Relaxed structures from a DFT study of O3 adsorbed on aminated monoclinic HfO2(001), with 3.8 bridging NH2 and 3.8 bridging OH per nm²

They can include metastable forms and reference structures, such as a clean host or a free molecule. Learned potentials proposed many of the starting structures, and made any amorphous part.

A slab (H24Hf32N8O67), relaxed in r2SCAN+rVV10 with the first 40 atoms held:
131
Lattice="10.179 0 0 0 10.3684 0 0 0 29" pbc="T T F"
H 4.284 1.05 5.001
H 9.373 1.047 5
H 4.287 6.232 5
H 9.374 6.232 5.001
H 3.098 2.048 5.49
H 8.188 2.046 5.488
H 3.101 7.231 5.486
H 8.187 7.23 5.488
N 3.767 1.36 5.815
N 8.857 1.359 5.814
N 3.769 6.543 5.813
N 8.856 6.543 5.814
O 4.429 3.962 6.258
O 9.518 3.962 6.258
O 4.428 9.146 6.258
O 9.518 9.146 6.258
H 0.518 0.019 6.366
H 5.608 0.019 6.365
H 0.519 5.203 6.365
H 5.607 5.203 6.369
O 1.145 0.739 6.639
O 6.234 0.739 6.64
O 1.146 5.925 6.638
O 6.234 5.923 6.642
Hf 2.993 4.974 7.156
Hf 8.082 4.974 7.157
Hf 2.992 10.159 7.157
Hf 8.082 10.158 7.157
Hf 5.071 2.413 7.383
Hf 10.161 2.412 7.382
Hf 5.071 7.597 7.383
Hf 10.16 7.596 7.383
O 1.775 3.385 7.637
O 6.864 3.384 7.637
O 1.775 8.568 7.637
O 6.864 8.569 7.637
O 3.574 1.24 8.471
O 8.664 1.239 8.471
O 3.574 6.424 8.47
O 8.663 6.423 8.471
O 4.038 3.894 8.773
O 9.128 3.897 8.772
O 4.045 9.083 8.772
O 9.121 9.077 8.794
O 0.783 1.685 9.322
O 5.874 1.692 9.325
O 0.785 6.872 9.316
O 5.871 6.878 9.328
Hf 2.46 7.966 9.645
Hf 2.464 2.773 9.655
Hf 7.557 2.775 9.654
Hf 7.543 7.966 9.674
Hf 4.717 0.22 10.111
Hf 9.786 0.226 10.116
Hf 4.698 5.402 10.103
Hf 9.781 5.418 10.105
O 1.312 4.298 10.361
O 6.408 4.294 10.364
O 1.313 9.48 10.367
O 6.436 9.502 10.381
O 3.144 1.334 11.044
O 3.129 6.524 11.035
O 8.215 1.336 11.058
O 8.215 6.532 11.057
O 3.618 3.845 11.332
O 8.713 3.848 11.324
O 3.62 9.029 11.315
O 8.72 9.049 11.41
O 0.361 0.889 11.99
O 5.449 0.868 12.018
O 0.341 6.075 11.993
O 5.433 6.051 11.995
Hf 2.038 4.932 12.262
Hf 7.148 4.942 12.263
Hf 2.056 10.134 12.267
Hf 7.173 10.161 12.325
Hf 4.281 2.388 12.714
Hf 9.387 2.407 12.713
Hf 4.251 7.563 12.668
Hf 9.391 7.584 12.761
O 0.899 3.473 13.033
O 5.969 3.483 13.039
O 5.984 8.631 12.973
O 0.897 8.659 13.038
O 2.717 1.252 13.607
O 7.832 1.309 13.638
O 2.707 6.431 13.589
O 7.775 6.448 13.626
O 3.184 3.901 13.915
O 8.286 3.962 13.905
O 3.214 9.093 13.889
O 8.253 9.133 14.109
O 4.974 1.796 14.707
O 10.089 1.805 14.677
O 4.949 6.945 14.683
O 10.108 6.928 14.694
Hf 6.679 7.912 14.862
Hf 1.704 2.723 15.018
Hf 6.762 2.757 14.965
Hf 1.711 7.922 14.972
Hf 3.798 0.184 15.226
Hf 3.73 5.359 15.22
Hf 8.834 5.426 15.254
Hf 8.917 0.351 15.413
O 0.498 4.433 15.682
O 5.616 4.467 15.71
O 0.521 9.501 15.677
O 5.719 9.565 15.74
H 6.32 0.014 15.938
H 1.12 5.141 15.986
O 2.441 1.232 16.132
O 7.231 1.176 16.108
H 6.191 5.118 16.147
O 2.336 6.395 16.132
O 7.582 6.707 16.194
H 1.012 10.115 16.253
N 2.967 3.827 16.586
N 8.046 3.825 16.553
N 3.026 8.982 16.555
H 8.753 3.147 16.845
H 3.596 3.111 16.929
H 3.673 8.273 16.879
O 9.801 1.197 17.15
H 8.596 8.277 17.206
N 8.407 9.278 17.316
H 7.523 4.034 17.398
H 2.433 4.149 17.385
H 2.53 9.301 17.381
H 7.465 9.367 17.701
O 9.227 0.757 18.361
O 9.295 9.691 18.372

A slab (H24Hf32N8O67), relaxed in r2SCAN+rVV10 with the first 40 atoms held:
131
Lattice="10.179 0 0 0 10.3684 0 0 0 29" pbc="T T F"
H 4.284 1.05 5.001
H 9.373 1.047 5
H 4.287 6.232 5
H 9.374 6.232 5.001
H 3.098 2.048 5.49
H 8.188 2.046 5.488
H 3.101 7.231 5.486
H 8.187 7.23 5.488
N 3.767 1.36 5.815
N 8.857 1.359 5.814
N 3.769 6.543 5.813
N 8.856 6.543 5.814
O 4.429 3.962 6.258
O 9.518 3.962 6.258
O 4.428 9.146 6.258
O 9.518 9.146 6.258
H 0.518 0.019 6.366
H 5.608 0.019 6.365
H 0.519 5.203 6.365
H 5.607 5.203 6.369
O 1.145 0.739 6.639
O 6.234 0.739 6.64
O 1.146 5.925 6.638
O 6.234 5.923 6.642
Hf 2.993 4.974 7.156
Hf 8.082 4.974 7.157
Hf 2.992 10.159 7.157
Hf 8.082 10.158 7.157
Hf 5.071 2.413 7.383
Hf 10.161 2.412 7.382
Hf 5.071 7.597 7.383
Hf 10.16 7.596 7.383
O 1.775 3.385 7.637
O 6.864 3.384 7.637
O 1.775 8.568 7.637
O 6.864 8.569 7.637
O 3.574 1.24 8.471
O 8.664 1.239 8.471
O 3.574 6.424 8.47
O 8.663 6.423 8.471
O 4.037 3.898 8.778
O 9.131 3.897 8.773
O 4.038 9.082 8.773
O 9.128 9.08 8.773
O 0.783 1.689 9.326
O 5.87 1.694 9.331
O 0.784 6.872 9.327
O 5.868 6.88 9.332
Hf 2.461 2.778 9.66
Hf 7.554 2.778 9.655
Hf 2.465 7.96 9.656
Hf 7.554 7.958 9.656
Hf 4.696 0.223 10.109
Hf 9.786 0.222 10.107
Hf 4.698 5.407 10.111
Hf 9.793 5.404 10.113
O 1.324 4.3 10.378
O 6.417 4.312 10.355
O 1.317 9.48 10.368
O 6.411 9.486 10.362
O 3.126 1.337 11.049
O 8.218 1.333 11.043
O 8.221 6.516 11.049
O 3.126 6.518 11.053
O 3.626 3.845 11.344
O 8.719 3.839 11.325
O 3.621 9.024 11.326
O 8.712 9.022 11.329
O 0.344 0.872 12.006
O 5.418 0.855 12.015
O 5.427 6.045 12.018
O 0.345 6.054 12.021
Hf 7.144 4.943 12.265
Hf 2.069 4.956 12.287
Hf 2.057 10.134 12.265
Hf 7.142 10.13 12.262
Hf 4.287 2.402 12.723
Hf 9.384 2.402 12.71
Hf 4.286 7.584 12.72
Hf 9.367 7.579 12.718
O 6.011 3.419 12.981
O 0.904 3.466 13.034
O 5.984 8.647 13.027
O 0.878 8.659 13.037
O 2.7 1.279 13.617
O 7.814 1.268 13.601
O 2.713 6.467 13.632
O 7.79 6.455 13.613
O 8.29 3.935 13.892
O 3.2 3.951 13.942
O 3.182 9.131 13.892
O 8.272 9.117 13.9
O 4.974 1.799 14.736
O 10.064 1.809 14.741
O 4.948 7.027 14.733
O 10.033 7 14.753
Hf 6.784 2.731 14.952
Hf 1.675 2.767 14.978
Hf 1.661 7.95 14.974
Hf 6.764 7.938 14.987
Hf 3.749 0.214 15.222
Hf 8.847 0.203 15.22
Hf 8.831 5.389 15.23
Hf 3.769 5.433 15.291
O 5.644 4.437 15.529
O 0.521 4.44 15.7
O 0.53 9.646 15.706
O 5.607 9.634 15.692
H 6.231 5.129 15.925
H 1.137 5.183 15.977
H 6.232 10.348 15.986
H 1.147 10.362 16.007
O 7.415 1.209 16.131
O 2.214 6.395 16.131
O 7.391 6.399 16.14
O 2.337 1.257 16.152
N 2.972 8.993 16.542
N 3.001 3.822 16.624
N 8.052 3.808 16.551
N 8.074 8.995 16.552
H 3.636 3.097 16.938
H 8.706 3.114 16.891
H 3.657 8.323 16.876
H 8.736 8.3 16.874
H 2.443 4.086 17.429
H 7.509 4.112 17.352
O 4.506 6.308 17.361
H 2.441 9.281 17.356
H 7.559 9.305 17.369
O 5.2 4.49 18.362
O 4.883 5.704 18.46

A slab (H24Hf32N8O67), relaxed in r2SCAN+rVV10 with the first 40 atoms held:
131
Lattice="10.179 0 0 0 10.3684 0 0 0 29" pbc="T T F"
H 4.284 1.05 5.001
H 9.373 1.047 5
H 4.287 6.232 5
H 9.374 6.232 5.001
H 3.098 2.048 5.49
H 8.188 2.046 5.488
H 3.101 7.231 5.486
H 8.187 7.23 5.488
N 3.767 1.36 5.815
N 8.857 1.359 5.814
N 3.769 6.543 5.813
N 8.856 6.543 5.814
O 4.429 3.962 6.258
O 9.518 3.962 6.258
O 4.428 9.146 6.258
O 9.518 9.146 6.258
H 0.518 0.019 6.366
H 5.608 0.019 6.365
H 0.519 5.203 6.365
H 5.607 5.203 6.369
O 1.145 0.739 6.639
O 6.234 0.739 6.64
O 1.146 5.925 6.638
O 6.234 5.923 6.642
Hf 2.993 4.974 7.156
Hf 8.082 4.974 7.157
Hf 2.992 10.159 7.157
Hf 8.082 10.158 7.157
Hf 5.071 2.413 7.383
Hf 10.161 2.412 7.382
Hf 5.071 7.597 7.383
Hf 10.16 7.596 7.383
O 1.775 3.385 7.637
O 6.864 3.384 7.637
O 1.775 8.568 7.637
O 6.864 8.569 7.637
O 3.574 1.24 8.471
O 8.664 1.239 8.471
O 3.574 6.424 8.47
O 8.663 6.423 8.471
O 4.036 3.894 8.778
O 9.128 3.893 8.772
O 4.039 9.082 8.78
O 9.122 9.077 8.794
O 0.793 1.669 9.312
O 5.875 1.689 9.324
O 0.794 6.861 9.294
O 5.873 6.876 9.328
Hf 2.455 7.966 9.649
Hf 2.462 2.772 9.657
Hf 7.555 2.775 9.654
Hf 7.544 7.968 9.675
Hf 4.713 0.222 10.115
Hf 9.784 0.228 10.119
Hf 4.698 5.407 10.106
Hf 9.786 5.422 10.098
O 1.306 4.285 10.369
O 6.406 4.293 10.37
O 1.293 9.452 10.403
O 6.427 9.496 10.385
O 3.144 1.337 11.049
O 3.133 6.531 11.031
O 8.22 1.342 11.053
O 8.217 6.527 11.053
O 3.621 3.846 11.345
O 8.717 3.86 11.329
O 3.609 9.038 11.338
O 8.712 9.05 11.406
O 0.38 6.127 11.943
O 0.379 0.928 11.975
O 5.452 0.874 12.013
O 5.425 6.051 12.005
Hf 2.047 4.946 12.268
Hf 7.136 4.942 12.267
Hf 2.053 10.141 12.286
Hf 7.165 10.152 12.325
Hf 4.289 2.388 12.721
Hf 9.399 2.427 12.7
Hf 4.234 7.568 12.691
Hf 9.39 7.566 12.754
O 5.996 3.452 13.043
O 5.964 8.641 12.989
O 0.884 3.525 13.072
O 0.815 8.763 13.133
O 2.736 1.26 13.615
O 7.867 1.308 13.628
O 2.709 6.421 13.586
O 7.767 6.45 13.613
O 3.207 3.9 13.94
O 8.288 3.95 13.918
O 3.163 9.091 13.927
O 8.227 9.137 14.089
O 10.124 6.818 14.608
O 5.039 1.745 14.719
O 10.154 1.771 14.667
O 4.949 6.956 14.691
Hf 6.802 2.707 14.949
Hf 6.679 7.902 14.883
Hf 1.738 2.772 15.037
Hf 1.595 8.013 15.065
Hf 3.785 0.185 15.246
Hf 3.712 5.414 15.227
Hf 9.088 0.26 15.324
Hf 8.821 5.426 15.255
O 5.625 4.438 15.649
O 0.474 4.405 15.77
O 5.691 9.542 15.759
O 0.23 9.246 15.878
H 1.088 5.129 16.044
H 6.331 10.297 15.953
O 7.395 1.063 16.125
O 2.493 1.321 16.144
H 6.191 5.1 16.084
O 2.311 6.451 16.136
O 7.551 6.662 16.176
N 8.021 3.776 16.57
N 2.983 3.9 16.619
N 2.943 9.079 16.612
H 8.791 3.2 16.902
H 3.61 3.18 16.958
H 3.527 8.363 17.029
O 9.671 0.931 17.425
H 7.5 4.053 17.396
H 2.447 4.224 17.415
H 2.451 9.547 17.365
H 0.409 9.707 17.393
H 7.565 0.906 17.645
O 0.34 0.056 18.098
N 8.059 0.689 18.578
O 8.119 9.934 19.048
H 8.401 1.467 19.162
